Relaxed surfaces of BaRuB (P4/nmm)

Miller indices refer to the conventional cell with roughly a = 4.1 Å, c = 9.5 Å. A slab's termination, or an adsorbate's site, needn't be the most stable one. Unless it was free, the lattice is the bulk crystal's, which may come from another functional.

A (001) slab (2 B, 2 Ba and 2 Ru atoms, net moment 1.7 μB), relaxed in r2SCAN:
6
Lattice="4.0653 0 0 0 4.0653 0 0 0 20.957" pbc="T T F"
Ba 1.016 1.016 7.908
B 3.049 3.049 9.876
Ru 3.049 1.016 10.478
Ru 1.016 3.049 10.478
B 1.016 1.016 11.081
Ba 3.049 3.049 13.049

A (001) slab with H added as an adsorbate (4 B, 4 Ba, 1 H and 4 Ru atoms, net moment 2.3 μB), relaxed in r2SCAN with the first 8 atoms held:
13
Lattice="4.0653 4.0653 0 -4.0653 4.0653 0 0 0 20.957" pbc="T T F"
Ba 1.016 1.016 6.658
Ba 1.016 5.082 6.658
B -1.016 3.049 8.626
B 3.049 3.049 8.626
Ru -1.016 1.016 9.228
Ru -3.049 3.049 9.228
Ru 1.016 3.049 9.228
Ru -1.016 5.082 9.228
B 1.016 1.016 9.774
B 1.016 5.082 9.842
Ba -1.016 3.049 11.865
Ba 3.049 3.049 11.865
H 1.016 1.016 12.749

A (001) slab with H added as an adsorbate (4 B, 4 Ba, 1 H and 4 Ru atoms, net moment 2.5 μB), relaxed in r2SCAN with the first 8 atoms held:
13
Lattice="4.0653 4.0653 0 -4.0653 4.0653 0 0 0 20.957" pbc="T T F"
Ba 1.016 1.016 6.658
Ba 1.016 5.082 6.658
B -1.016 3.049 8.626
B 3.049 3.049 8.626
Ru -1.016 1.016 9.228
Ru -3.049 3.049 9.228
Ru 1.016 3.049 9.228
Ru -1.016 5.082 9.228
B 1.016 1.017 9.779
B 1.016 5.081 10.117
H 1.016 5.081 11.493
Ba -1.016 3.05 11.737
Ba 3.048 3.05 11.737
